Relaxed surfaces of ZrTaC (C2/m)

Miller indices refer to the conventional cell with roughly a = 11.4 Å, b = 3.3 Å, c = 5.5 Å, beta = 114.6°. A slab's termination, or an adsorbate's site, needn't be the most stable one. Unless it was free, the lattice is the bulk crystal's, which may come from another functional.

A (60-1) slab (12 C, 12 Ta and 12 Zr atoms), relaxed in r2SCAN:
36
Lattice="3.2016 0 0 1.6008 14.7976 0 0 0 26.6749" pbc="T T F"
Ta 1.601 14.431 7.69
C 3.202 1.601 8.213
Zr 3.202 11.73 8.393
Zr 3.202 3.722 8.702
C 3.202 13.934 8.975
Ta 1.601 1.25 9.55
Ta 1.601 9.142 9.48
C 1.601 11.207 9.966
Zr 3.202 6.469 10.328
Zr 1.601 13.418 10.597
C 3.202 8.719 10.838
Ta 1.601 3.874 11.306
Ta 3.202 10.829 11.382
C 1.601 6.001 11.894
Zr 3.202 1.272 12.287
Zr 1.601 8.237 12.487
C 3.202 3.51 12.772
Ta 3.202 5.608 13.294
Ta 3.202 13.481 13.381
C 1.601 0.782 13.903
Zr 1.601 10.852 14.188
Zr 1.601 3.019 14.387
C 1.601 13.088 14.781
Ta 3.202 8.261 15.293
Ta 3.202 0.417 15.368
C 3.202 10.37 15.837
Zr 1.601 5.671 16.078
Zr 3.202 12.621 16.346
C 1.601 7.883 16.709
Ta 3.202 3.042 17.125
Ta 1.601 9.947 17.195
C 3.202 5.156 17.7
Zr 1.601 0.569 17.973
Zr 3.202 7.359 18.282
C 1.601 2.691 18.462
Ta 1.601 4.658 18.985

A (40-1) slab (10 C, 10 Ta and 10 Zr atoms), relaxed in r2SCAN:
30
Lattice="3.2016 0 0 1.6008 9.7411 0 0 0 28.3815" pbc="T T F"
Ta 1.601 8.701 7.63
C 3.202 0.981 7.751
Zr 3.202 3.159 7.852
Zr 3.202 6.158 8.911
C 3.202 8.448 8.979
Ta 1.601 0.905 9.135
Ta 1.601 3.798 10.399
C 1.601 5.989 10.541
Zr 1.601 8.291 10.686
Zr 3.202 1.434 11.839
C 3.202 3.722 11.907
Ta 3.202 5.888 12.003
Ta 3.202 8.808 13.403
C 1.601 1.25 13.525
Zr 1.601 3.559 13.609
Zr 1.601 6.407 14.772
C 1.601 8.716 14.856
Ta 3.202 1.158 14.979
Ta 3.202 4.078 16.378
C 3.202 6.244 16.474
Zr 3.202 8.532 16.543
Zr 1.601 1.675 17.695
C 1.601 3.977 17.84
Ta 1.601 6.168 17.983
Ta 1.601 9.061 19.246
C 3.202 1.518 19.402
Zr 3.202 3.808 19.47
Zr 3.202 6.807 20.53
C 3.202 8.985 20.63
Ta 1.601 1.265 20.751

A (20-1) slab (6 C, 6 Ta and 6 Zr atoms), relaxed in r2SCAN with the first 6 atoms held:
18
Lattice="3.2016 0 0 1.6008 5.7943 0 0 0 28.8156" pbc="T T F"
C 3.202 5.451 12.471
Ta 3.202 3.517 13.499
Ta 3.202 0.323 13.762
C 1.601 4.183 14.789
Zr 1.601 2.15 15.887
Zr 3.202 4.902 16.345
C 1.601 2.106 7.667
Ta 1.601 0.346 8.609
Ta 3.202 2.879 8.674
C 3.202 1.002 9.821
Zr 1.601 4.729 10.939
Zr 1.601 1.698 11.403
C 3.202 2.877 17.415
Ta 3.202 0.939 18.432
Ta 1.601 3.527 18.756
C 1.601 1.59 19.73
Zr 3.202 5.312 20.715
Zr 3.202 2.238 21.178
